Relaxed structures from a DFT study of the bcc W(110) / about 7 Å of melt-quenched WO2 / bcc W(110) junction

They can include metastable forms and reference structures, such as a clean host or a free molecule. Learned potentials proposed many of the starting structures, and made any amorphous part.

One of the parted halves (O20W68, net moment 0.8 μB), relaxed in r2SCAN with the first 24 atoms held:
88
Lattice="8.9633 0 0 -4.4816 9.507 0 0 0 41" pbc="T T F"
W 2.362 0.332 31.724
W 6.844 0.332 31.724
W 0.121 1.916 31.724
W 4.603 1.916 31.724
W 2.362 3.501 31.724
W 6.844 3.501 31.724
W 0.121 5.085 31.724
W 4.603 5.085 31.724
W -2.12 6.67 31.724
W 2.362 6.67 31.724
W 0.121 8.254 31.724
W 4.603 8.254 31.724
W 0.121 0.332 33.965
W 4.603 0.332 33.965
W 2.362 1.916 33.965
W 6.844 1.916 33.965
W 0.121 3.501 33.965
W 4.603 3.501 33.965
W -2.12 5.085 33.965
W 2.362 5.085 33.965
W 0.121 6.67 33.965
W 4.603 6.67 33.965
W -2.12 8.254 33.965
W 2.362 8.254 33.965
O 4.001 4.853 18.827
O 2.419 9.434 19.07
O -1.124 3.206 19.932
O 4.218 7.443 20.112
O -0.101 5.89 20.251
W 4.309 5.461 20.361
W 3.267 8.957 20.458
O 6.129 5.797 20.562
O -0.324 0.9 21.153
O 4.233 3.829 21.524
O 2.669 5.642 21.492
W -1.238 6.131 21.467
W -0.919 2.789 21.556
O -1.302 8.078 21.552
O 2.085 8.317 21.644
O 6.318 2.083 21.943
O 0.829 3.472 21.902
O -1.558 4.445 22.407
W 2.532 3.938 22.632
W -1.455 9.504 22.719
O 2.522 1.913 22.836
W 4.643 2.179 22.848
O 0.015 6.334 22.938
W 1.919 6.747 22.929
O -3.287 9.233 23.353
O -2.819 6.588 23.741
O -0.607 2.013 23.757
O 0.939 8.259 23.896
W 4.626 0.298 24.948
W 0.08 0.354 24.91
W -2.195 8.284 24.939
W 2.472 1.954 25.007
W 0.123 3.491 25.037
W -2.121 5.077 24.959
W 2.381 5.06 25
W 0.148 6.613 25.021
W 6.758 1.92 25.069
W 4.627 3.5 25.052
W 4.577 6.601 25.069
W 2.52 8.254 25.139
W 2.365 0.333 27.202
W 0.134 1.918 27.196
W 6.853 3.491 27.237
W 0.131 5.066 27.248
W 4.604 5.095 27.247
W -2.1 6.642 27.217
W 0.095 8.253 27.247
W 4.652 8.25 27.225
W 6.853 0.349 27.253
W 4.59 1.914 27.265
W 2.369 3.509 27.261
W 2.345 6.686 27.269
W 0.128 0.331 29.477
W 4.599 0.328 29.479
W 2.351 1.91 29.471
W 6.853 1.917 29.476
W 0.121 3.502 29.482
W 4.605 3.497 29.487
W -2.121 5.08 29.478
W 2.365 5.08 29.49
W 0.115 6.667 29.483
W 4.609 6.67 29.474
W -2.12 8.252 29.478
W 2.365 8.258 29.477

One of the parted halves (O14W70), relaxed in r2SCAN with the first 24 atoms held:
84
Lattice="8.9633 0 0 -4.4816 9.507 0 0 0 41" pbc="T T F"
W 2.241 0 6.5
W 6.722 0 6.5
W 0 1.584 6.5
W 4.482 1.584 6.5
W 2.241 3.169 6.5
W 6.722 3.169 6.5
W 0 4.753 6.5
W 4.482 4.753 6.5
W -2.241 6.338 6.5
W 2.241 6.338 6.5
W 0 7.922 6.5
W 4.482 7.922 6.5
W 0 0 8.741
W 4.482 0 8.741
W 2.241 1.584 8.741
W 6.722 1.584 8.741
W 0 3.169 8.741
W 4.482 3.169 8.741
W -2.241 4.753 8.741
W 2.241 4.753 8.741
W 0 6.338 8.741
W 4.482 6.338 8.741
W -2.241 7.922 8.741
W 2.241 7.922 8.741
W 2.244 0.001 10.977
W 6.724 0.001 10.987
W -0.004 1.587 10.98
W 4.49 1.587 10.988
W 2.247 3.17 10.996
W 6.719 3.17 10.99
W 0.004 4.745 10.995
W 4.479 4.749 10.992
W -2.24 6.33 10.992
W 2.239 6.334 10.983
W 0 7.916 10.981
W 4.489 7.923 10.983
W 0.007 0.011 13.216
W 4.489 0.012 13.225
W 2.228 1.601 13.193
W 6.757 1.606 13.226
W 0.017 3.187 13.242
W -2.238 4.766 13.235
W 0.018 6.346 13.229
W 4.462 6.338 13.196
W -2.24 7.914 13.208
W 2.254 7.937 13.193
W 4.485 3.161 13.257
W 2.253 4.737 13.253
W -2.302 6.317 15.339
W 2.253 0.022 15.397
W 4.497 1.522 15.36
W 2.315 6.404 15.357
W 6.712 0.004 15.455
W -0.003 1.587 15.466
W 6.74 3.205 15.503
W 0.038 7.886 15.455
W 4.51 7.93 15.498
W 2.265 3.148 15.587
W 0.043 4.741 15.57
W 4.507 4.755 15.594
O -0.746 6.333 16.653
O 1.651 7.171 17.158
O 3.392 3.734 17.267
O 4.759 7.87 17.588
W -2.265 8.325 17.619
W 8.615 0.228 17.717
W 2.447 1.379 17.717
W 6.302 2.001 17.695
W 0.197 3.049 17.699
W 2.124 5.287 17.772
W 1.161 9.006 17.921
O 4.425 1.174 18.132
W 5.245 4.947 18.121
O -2.421 6.174 18.586
O -0.538 7.979 18.611
W -0.406 5.83 18.683
O 7.94 1.814 18.769
O 2.653 8.879 18.938
O 5.716 3.4 18.957
O 3.771 5.494 18.986
O 1.603 2.421 19.26
O 1.394 6.111 19.522
W 0.977 4.168 19.849
O -0.715 4.921 20.363

One of the parted halves (O18W66), relaxed in r2SCAN with the first 24 atoms held:
84
Lattice="8.9633 0 0 -4.4816 9.507 0 0 0 41" pbc="T T F"
W 0.552 0.294 31.615
W 5.034 0.294 31.615
W 2.793 1.879 31.615
W 7.275 1.879 31.615
W 0.552 3.463 31.615
W 5.034 3.463 31.615
W -1.689 5.047 31.615
W 2.793 5.047 31.615
W 0.552 6.632 31.615
W 5.034 6.632 31.615
W -1.689 8.216 31.615
W 2.793 8.216 31.615
W 2.793 0.294 33.856
W 7.275 0.294 33.856
W 0.552 1.879 33.856
W 5.034 1.879 33.856
W 2.793 3.463 33.856
W 7.275 3.463 33.856
W 0.552 5.047 33.856
W 5.034 5.047 33.856
W -1.689 6.632 33.856
W 2.793 6.632 33.856
W 0.552 8.216 33.856
W 5.034 8.216 33.856
O -3.163 8.415 19.576
O 3.095 4.646 20.495
O 5.329 1.504 20.607
O -1.388 9.492 21.172
W -2.984 8.418 21.256
O 8.742 0.029 21.629
O 0.806 2.548 21.633
O 5.691 4.83 21.55
O 4.38 7.183 21.566
O -1.935 6.941 21.682
O 1.23 8.293 21.66
W 4.775 0.402 21.765
W 3.938 5.253 21.826
W -0.45 1.846 22.541
W 2.988 8.287 22.577
W -1.688 5.298 22.67
O 6.693 0.673 22.816
O 7.279 3.287 22.787
O 0.179 5.206 22.809
O 2.558 6.334 22.812
O 4.122 1.291 23.297
O 3.779 4.119 23.31
O -2.974 9.103 23.336
O -0.798 8.154 23.79
W 0.506 5.029 24.73
W 2.822 0.247 24.802
W 2.782 6.668 24.818
W 4.959 8.268 24.836
W 7.265 0.306 24.871
W 7.236 3.419 24.859
W 5.062 5.02 24.913
W -1.745 6.643 24.937
W 5.051 1.834 25.031
W 0.569 1.92 24.958
W 2.713 3.504 24.966
W 0.659 8.158 25.085
W 0.562 0.27 27.111
W 5.037 0.305 27.137
W 2.785 1.883 27.121
W 0.527 3.465 27.144
W 5.041 3.473 27.126
W 2.766 5.035 27.097
W -1.689 5.05 27.116
W 0.553 6.619 27.135
W 5.01 6.624 27.112
W -1.705 8.235 27.149
W 7.285 1.88 27.166
W 2.825 8.211 27.187
W 2.795 0.294 29.359
W 7.274 0.291 29.365
W 0.556 1.877 29.37
W 5.03 1.879 29.381
W 2.795 3.463 29.364
W 7.269 3.462 29.378
W 0.55 5.037 29.373
W 5.029 5.052 29.358
W -1.692 6.628 29.367
W 2.79 6.628 29.372
W 0.551 8.205 29.383
W 5.039 8.217 29.374
